Relaxed structures from a DFT study of the aqueous cleavage of the Si-N bond of Si(NHSiH3)2F-NHSiH3 (a cluster model of silicon nitride) by HF; 3 further explicit waters

They can include metastable forms and fragments. Learned potentials proposed many of the starting structures.

The reactants' complex (2 F, 19 H, 3 N, 3 O and 4 Si atoms, singlet), relaxed in B3LYP-D4 in a continuum of water:
31
pbc="F F F"
F -2.192 -1.651 -1.079
Si -0.975 -0.918 -0.28
N 0.044 -0.406 -1.544
Si -0.112 -0.612 -3.256
N -0.123 -2.042 0.702
Si 1.029 -3.194 0.053
N -1.674 0.284 0.699
Si -2.807 1.509 0.228
F 0.196 1.433 3.105
O 2.159 1.274 -0.143
O 1.655 -0.165 2.078
O 0.707 3.26 1.064
H 0.827 0.188 -1.242
H -0.331 -2.039 -3.604
H -1.247 0.161 -3.827
H 1.145 -0.138 -3.884
H -0.623 -2.372 1.532
H 2.31 -2.515 -0.252
H 0.535 -3.837 -1.19
H 1.245 -4.227 1.092
H -1.271 0.392 1.633
H -3.194 1.238 -1.176
H -4.018 1.493 1.089
H -2.217 2.871 0.314
H 0.833 0.721 2.687
H 1.681 2.076 0.188
H 3.046 1.577 -0.392
H 1.076 -0.874 1.71
H 1.989 0.316 1.272
H 0.419 2.716 1.826
H -0.112 3.483 0.596

The products' complex (2 F, 19 H, 3 N, 3 O and 4 Si atoms, singlet), relaxed in B3LYP-D4 in a continuum of water:
31
pbc="F F F"
F -0.013 0.87 1.304
Si -0.676 -0.686 0.873
N -1.791 -0.623 2.198
Si -2.945 -1.817 2.655
N -1.066 -0.107 -0.733
Si -2.173 -0.881 -1.82
N 2.066 2.16 0.061
Si 1.692 3.052 -1.496
F -1.298 -2.263 0.433
O 1.412 -0.297 -2.351
O 3.082 -0.425 -0.08
O 0.862 -1.362 1.123
H -1.759 0.213 2.778
H -2.339 -3.125 3.024
H -3.972 -2.09 1.615
H -3.655 -1.302 3.858
H -1.02 0.906 -0.84
H -3.487 -1.225 -1.217
H -2.428 0.078 -2.929
H -1.605 -2.117 -2.414
H 2.14 -0.431 -1.714
H 0.382 2.564 -1.954
H 1.654 4.478 -1.121
H 2.794 2.749 -2.426
H 2.608 1.268 -0.073
H 2.608 2.733 0.72
H 0.61 -0.264 -1.783
H 1.209 1.844 0.568
H 3.906 -0.76 0.305
H 0.865 -2.321 0.989
H 2.336 -0.816 0.447

An intermediate (2 F, 19 H, 3 N, 3 O and 4 Si atoms, singlet), relaxed in B3LYP-D4 in a continuum of water:
31
pbc="F F F"
F 0.328 -2.115 0.277
Si 0.656 -0.446 0.444
N 2.361 -0.695 0.394
Si 3.61 0.486 0.584
N -0.383 -0.307 1.829
Si -0.463 1.067 2.892
N -0.152 -0.189 -1.223
Si 0.956 -0.216 -2.653
F 0.913 1.271 0.479
O -2.067 1.991 -0.962
O -3.078 -0.139 0.511
O -2.445 -1.958 -1.55
H 2.67 -1.664 0.341
H 3.65 1.483 -0.516
H 3.52 1.235 1.863
H 4.903 -0.25 0.577
H -0.659 -1.195 2.248
H -1.271 0.648 4.069
H 0.86 1.523 3.387
H -1.143 2.221 2.255
H -0.885 -0.913 -1.364
H 1.927 0.88 -2.49
H 0.107 -0.007 -3.845
H 1.601 -1.542 -2.685
H -1.762 2.661 -0.332
H -0.679 0.711 -1.207
H -2.54 1.324 -0.409
H -2.238 -0.224 1.011
H -2.995 -0.818 -0.192
H -2.921 -1.92 -2.395
H -2.384 -2.903 -1.338

An intermediate (2 F, 19 H, 3 N, 3 O and 4 Si atoms, singlet), relaxed in B3LYP-D4 in a continuum of water:
31
pbc="F F F"
F -0.073 1.354 -0.197
Si -0.866 -0.123 0.413
N 0.602 -0.469 1.371
Si 0.577 -1.626 2.687
N -2.095 0.861 1.133
Si -2.175 2.58 1.21
N -0.995 -0.678 -1.254
Si -1.062 0.386 -2.63
F -1.578 -1.593 0.98
O 2.6 -0.976 -0.274
O 1.243 -2.258 -2.015
O 2.505 1.477 -1.076
H 1.063 0.403 1.645
H 1.842 -1.43 3.443
H 0.56 -3.01 2.163
H -0.548 -1.442 3.635
H -2.827 0.359 1.633
H -3.378 2.928 2.014
H -0.997 3.199 1.876
H -2.319 3.236 -0.116
H 2.181 -1.548 -1.018
H 0.283 0.878 -3.01
H -1.953 1.561 -2.446
H -1.596 -0.413 -3.765
H 0.413 -1.778 -1.742
H 1.81 -0.855 0.411
H 2.707 -0.032 -0.647
H -1.627 -1.476 -1.339
H 1.095 -3.188 -1.779
H 3.031 2.087 -0.536
H 1.577 1.585 -0.769
